Relaxed surfaces of AgPdMg3VP2O12 (C2/c)

Miller indices refer to the conventional cell with roughly a = 11.8 Å, b = 12.8 Å, c = 6.5 Å, beta = 113.8°. A slab's termination, or an adsorbate's site, needn't be the most stable one. Unless it was free, the lattice is the bulk crystal's, which may come from another functional.

A (110) slab (4 Ag, 12 Mg, 48 O, 8 P, 4 Pd and 4 V atoms), relaxed in r2SCAN+rVV10:
80
Lattice="6.5339 0 0 2.2163 8.3253 0 0 0 30.9904" pbc="T T F"
O 2.864 4.105 7.35
O 5.463 4.078 7.412
Ag 2.715 7.206 7.693
Mg 7.418 4.28 7.844
P 4.152 4.3 8.172
O 5.771 0.922 8.569
O 4.155 5.726 8.769
O 7.697 5.878 8.869
O 2.011 0.527 9.172
O 0.866 3.049 9.347
O 4.102 3.214 9.362
Mg 3.948 1.142 9.505
V 0.538 1.366 9.544
O 6.302 7.495 10.115
P 7.516 6.565 10.213
Mg 4.333 7.043 10.25
O 2.246 7.39 10.576
O 6.678 1.565 11.232
Pd 7.091 3.492 11.312
Pd 3.864 3.567 11.376
O 7.311 5.526 11.362
O 3.694 1.543 11.491
O 4.256 5.517 11.497
O 4.383 8.061 12.22
Mg 0.099 0.048 12.508
P 3.419 0.526 12.652
O 6.855 7.925 12.813
V 3.86 5.653 13.176
O 6.972 3.758 13.333
O 3.462 3.971 13.285
Mg 7.132 5.875 13.427
O 2.487 6.618 13.498
O 3.182 1.23 13.995
O 6.47 1.334 14.051
O 5.228 6.064 14.105
P 6.696 2.777 14.526
Mg 3.368 2.986 15.001
O 5.443 3.309 15.249
Ag 4.915 0.032 15.519
O 1.374 2.781 15.475
O 7.376 5.544 15.515
Ag 3.835 8.293 15.471
O 3.307 5.016 15.742
Mg 5.382 5.339 15.99
P 2.054 5.549 16.464
O 3.522 2.261 16.886
O 2.28 6.991 16.939
O 5.568 7.095 16.995
O 6.263 1.708 17.492
Mg 1.619 2.45 17.563
O 5.288 4.354 17.705
O 1.778 4.567 17.658
V 4.89 2.672 17.815
O 1.895 0.4 18.177
P 5.331 7.799 18.339
Mg 8.651 8.278 18.483
O 4.367 0.265 18.77
O 4.494 2.808 19.494
O 5.056 6.782 19.5
O 1.439 2.799 19.629
Pd 4.886 4.758 19.615
Pd 1.659 4.833 19.678
O 2.073 6.761 19.758
O 6.504 0.935 20.414
Mg 4.417 1.282 20.74
P 1.235 1.76 20.778
O 2.448 0.83 20.875
V 8.212 6.959 21.446
Mg 4.802 7.183 21.485
O 4.648 5.111 21.628
O 7.884 5.277 21.643
O 6.739 7.799 21.819
O 1.053 2.447 22.121
O 4.595 2.599 22.221
O 2.979 7.404 22.421
P 4.598 4.025 22.818
Mg 1.332 4.045 23.146
Ag 6.035 1.119 23.297
O 3.288 4.247 23.579
O 5.887 4.221 23.641

A (110) slab (4 Ag, 12 Mg, 48 O, 8 P, 4 Pd and 4 V atoms), relaxed in r2SCAN+rVV10:
80
Lattice="6.5339 0 0 2.2163 8.3253 0 0 0 31.2826" pbc="T T F"
O 3.149 0.538 7.552
O 5.836 0.309 7.694
Pd 4.409 1.748 8.201
O 6.712 6.447 8.189
O 2.643 6.55 8.54
Mg 4.488 7.478 8.493
O 5.733 3.42 8.57
P 7.906 7.439 8.616
V 6.15 4.924 9.152
O 2.833 2.628 9.361
Mg 2.92 4.691 9.643
O 4.706 5.663 9.704
O 2.035 0.203 10.113
O 7.688 7.932 10.09
O 7.513 4.888 10.173
P 2.406 1.641 10.508
Mg 5.609 1.685 10.918
O 1.126 2.219 11.155
O 3.608 1.521 11.486
Ag 5.96 7.098 11.546
O 3.064 4.318 11.634
Ag 2.882 7.13 11.638
O 5.51 3.727 11.682
Mg 7.571 4.127 12.015
P 4.324 4.263 12.512
O 5.787 0.991 12.842
O 4.598 5.681 13.032
O 7.782 5.84 13.075
O 1.967 0.458 13.506
Mg 3.88 1.173 13.589
O 0.982 3.096 13.694
O 4.103 3.251 13.688
V 0.586 1.416 13.818
O 6.342 7.49 14.261
P 7.552 6.545 14.412
Mg 4.355 7.033 14.547
O 2.272 7.356 14.817
O 6.708 1.566 15.494
Pd 7.102 3.512 15.597
O 7.29 5.54 15.587
O 3.676 1.528 15.696
Pd 3.864 3.556 15.685
O 4.258 5.502 15.789
O 4.377 8.038 16.466
Mg 0.077 0.035 16.736
P 3.414 0.523 16.871
O 6.841 7.904 17.021
V 3.847 5.653 17.465
O 6.864 3.817 17.595
O 3.45 3.972 17.588
Mg 7.087 5.895 17.693
O 2.466 6.61 17.777
O 3.185 1.228 18.208
O 6.369 1.387 18.25
O 5.179 6.078 18.441
P 6.642 2.805 18.771
Mg 3.395 2.942 19.268
O 1.369 2.75 19.648
O 5.456 3.342 19.6
Ag 3.767 8.264 19.645
Ag 7.223 8.296 19.736
O 7.358 5.547 19.797
O 3.307 4.85 20.127
Mg 5.357 5.384 20.365
P 2.026 5.427 20.775
O 3.454 2.18 21.11
O 2.397 6.865 21.169
O 5.495 7.461 21.192
O 6.26 1.406 21.578
Mg 1.513 2.378 21.64
O 1.6 4.44 21.922
V 4.817 2.145 22.131
O 1.789 0.518 22.742
O 5.233 3.648 22.712
P 5.277 7.955 22.667
Mg 2.161 7.916 22.789
O 4.255 0.621 23.093
Pd 6.558 5.32 23.082
O 5.131 6.76 23.588
O 7.818 6.531 23.73

A (10-1) slab (8 Ag, 24 Mg, 96 O, 16 P, 8 Pd and 8 V atoms), relaxed in r2SCAN+rVV10:
160
Lattice="11.0503 0 0 0 12.6314 0 0 0 28.657" pbc="T T F"
O 7.959 2.436 7.236
O 2.434 3.88 7.236
O 4.561 8.732 8.222
O 10.086 10.215 8.222
O 8.587 0.19 8.315
O 3.062 6.125 8.315
P 8.01 1.627 8.457
P 2.485 4.689 8.457
Mg 2.799 7.925 8.672
O 0.839 8.049 8.651
O 6.364 10.898 8.651
Mg 8.324 11.022 8.672
O 6.525 1.485 9.115
O 0.999 4.831 9.115
V 10.701 9.135 9.333
V 5.176 9.812 9.333
Ag 10.715 0.228 9.428
Ag 5.19 6.088 9.428
Pd 10.764 6.414 9.367
Pd 5.239 12.533 9.367
O 1.337 1.945 9.452
Mg 5.239 3.016 9.532
Mg 10.764 3.3 9.532
O 6.862 4.371 9.452
O 8.951 2.232 9.579
O 3.426 4.084 9.579
O 3.864 1.38 9.818
O 9.389 4.936 9.818
O 9.512 7.931 9.773
O 3.987 11.016 9.773
P 2.402 1.421 10.422
P 7.927 4.895 10.422
O 3.024 8.679 10.524
O 8.55 10.268 10.524
O 5.951 8.986 10.634
O 0.426 9.961 10.634
O 7.469 6.319 10.839
Mg 7.845 8.25 10.779
Mg 2.32 10.697 10.779
O 1.944 12.628 10.839
O 3.517 6.358 11.431
O 9.042 12.59 11.431
O 10.676 2.67 11.478
O 5.15 3.646 11.478
Mg 8.758 1.998 11.58
Mg 3.233 4.318 11.58
O 2.494 2.299 11.699
O 8.019 4.017 11.699
P 3.047 7.766 11.786
P 8.573 11.181 11.786
O 6.914 1.579 12.175
O 1.389 4.737 12.175
O 1.58 7.798 12.326
O 7.105 11.149 12.326
Ag 0.277 0.106 12.635
Ag 5.802 6.21 12.635
Pd 5.809 0.027 12.745
Pd 0.284 6.289 12.745
O 7.612 8.441 12.706
Mg 0.272 9.429 12.675
Mg 5.797 9.518 12.675
O 2.087 10.507 12.706
V 5.79 2.752 12.768
V 0.264 3.564 12.768
O 4.019 8.378 12.81
O 9.544 10.569 12.81
O 10.004 7.804 13.083
O 4.479 11.143 13.083
O 4.707 1.538 13.377
O 10.232 4.778 13.377
O 9.167 2.386 13.665
O 3.641 3.93 13.665
P 8.575 7.816 13.739
P 3.05 11.131 13.739
Mg 2.818 1.903 13.757
Mg 8.343 4.413 13.757
O 0.966 2.627 14.01
O 6.491 3.689 14.01
O 8.057 6.413 14.074
O 2.532 12.534 14.074
O 9.761 0.098 14.583
O 4.236 6.218 14.583
O 5.801 8.943 14.647
O 0.276 10.004 14.647
P 9.243 1.5 14.918
P 3.718 4.815 14.918
Mg 3.949 8.219 14.9
Mg 9.474 10.728 14.9
O 8.651 8.702 14.992
O 3.126 10.245 14.992
O 2.061 7.854 15.28
O 7.586 11.093 15.28
O 7.813 1.488 15.574
O 2.288 4.828 15.574
O 2.748 2.062 15.847
O 8.273 4.253 15.847
Pd 0.958 6.343 15.912
V 0.978 9.068 15.889
V 6.503 9.879 15.889
Pd 6.483 12.604 15.912
O 10.206 2.125 15.951
Mg 6.496 3.114 15.982
Mg 0.971 3.202 15.982
O 4.68 4.191 15.951
Ag 6.491 6.422 16.022
Ag 0.966 12.525 16.022
O 5.188 1.482 16.331
O 10.713 4.834 16.331
O 10.904 7.894 16.482
O 5.379 11.053 16.482
P 3.72 1.45 16.871
P 9.245 4.866 16.871
O 4.273 8.615 16.958
O 9.798 10.332 16.958
Mg 9.06 8.314 17.077
Mg 3.535 10.633 17.077
O 3.251 0.042 17.226
O 8.776 6.274 17.226
O 7.142 8.986 17.179
O 1.617 9.961 17.179
O 10.349 0.003 17.818
O 4.824 6.313 17.818
Mg 9.973 1.934 17.878
Mg 4.448 4.382 17.878
O 0.816 2.67 18.023
O 6.341 3.646 18.023
O 3.743 2.363 18.133
O 9.268 3.953 18.133
P 4.366 7.737 18.235
P 9.891 11.21 18.235
O 2.904 7.696 18.839
O 8.429 11.251 18.839
O 8.306 1.616 18.884
O 2.781 4.7 18.884
O 8.867 8.547 19.078
Mg 1.529 9.331 19.125
Mg 7.054 9.616 19.125
O 3.342 10.4 19.078
Ag 7.102 6.544 19.229
O 5.431 8.261 19.205
O 10.956 10.686 19.205
Ag 1.577 12.403 19.229
Pd 7.054 0.098 19.29
V 7.117 2.819 19.324
V 1.592 3.496 19.324
Pd 1.529 6.218 19.29
O 0.243 7.8 19.542
O 5.768 11.147 19.542
Mg 3.968 1.609 19.985
O 5.929 1.734 20.006
O 0.404 4.582 20.006
Mg 9.493 4.707 19.985
P 9.808 7.943 20.2
P 4.283 11.005 20.2
O 9.231 6.506 20.342
O 3.706 12.441 20.342
O 2.207 2.417 20.435
O 7.732 3.899 20.435
O 9.858 8.751 21.421
O 4.333 10.196 21.421

A (001) slab (4 Ag, 12 Mg, 48 O, 8 P, 4 Pd and 4 V atoms), relaxed in r2SCAN+rVV10:
80
Lattice="8.6153 0 0 -0.6445 8.5911 0 0 0 27.8358" pbc="T T F"
O 4.245 1.715 7.556
O 1.523 7.845 7.931
O 2.435 5.249 8.593
P 3.634 1.967 8.866
O 2.129 2.379 8.933
O 4.135 7.071 8.931
V 2.348 6.974 9.015
Ag 0.648 0.473 9.144
Mg 1.055 4.02 9.091
O -0.162 5.638 9.052
Pd 4.306 5.121 9.236
O 4.449 3.128 9.643
O 3.8 0.754 9.866
O 6.202 5.098 9.981
O 6.921 7.52 9.961
P 7.429 6.06 10.079
Mg 4.988 8.304 10.141
Mg 6.339 3.181 10.246
O 8.372 3.108 10.356
O 1.743 7.159 10.656
O 6.355 1.345 11.031
O 7.981 5.836 11.524
Mg 2.81 0.296 11.566
O 1.105 1.396 11.642
P 0.515 2.794 11.685
O 1.603 3.935 11.788
O 4.273 8.05 12.1
Mg 1.33 6.036 12.247
O 5.613 3.529 12.366
Pd 3.592 3.798 12.37
Ag 7.52 8.189 12.417
O 3.75 1.816 12.456
V 5.475 1.758 12.465
O 3.385 5.811 12.71
O 8.153 2.949 12.855
Mg 7.054 4.776 13.124
O 5.833 6.365 13.183
P 4.4 6.911 13.155
O 1.569 7.913 13.279
O 6.124 1.22 13.921
O 0.166 5.559 13.915
O 4.076 7.458 14.556
O 0.457 0.415 14.652
Mg 7.851 2.004 14.712
P 1.246 8.46 14.681
O 6.752 3.83 14.981
O 2.905 0.969 15.126
V 0.815 5.021 15.37
O 2.54 4.963 15.38
Ag 6.741 7.182 15.419
Pd 2.698 2.981 15.466
O 0.677 3.25 15.469
Mg 4.96 0.743 15.589
O 1.373 7.321 15.736
O 4.687 2.845 16.048
P 5.775 3.985 16.151
O 5.185 5.384 16.194
O 6.924 0.943 16.312
Mg 3.48 6.483 16.27
O -0.065 5.435 16.805
O 3.903 8.211 17.179
O 6.533 3.672 17.48
Mg -0.05 3.599 17.59
Mg 0.658 7.067 17.695
P 7.476 0.72 17.756
O 0.087 1.681 17.854
O 7.34 7.85 17.874
O 2.489 6.025 17.97
O 1.841 3.652 18.192
Pd 1.984 1.659 18.6
Mg 5.235 2.759 18.744
Ag 5.642 6.306 18.691
O 6.452 1.142 18.784
V 3.298 8.396 18.821
O 4.161 4.4 18.903
O 1.51 8.3 18.905
P 2.656 4.812 18.969
O 3.855 1.531 19.243
O 4.123 7.526 19.905
O 2.045 5.065 20.28
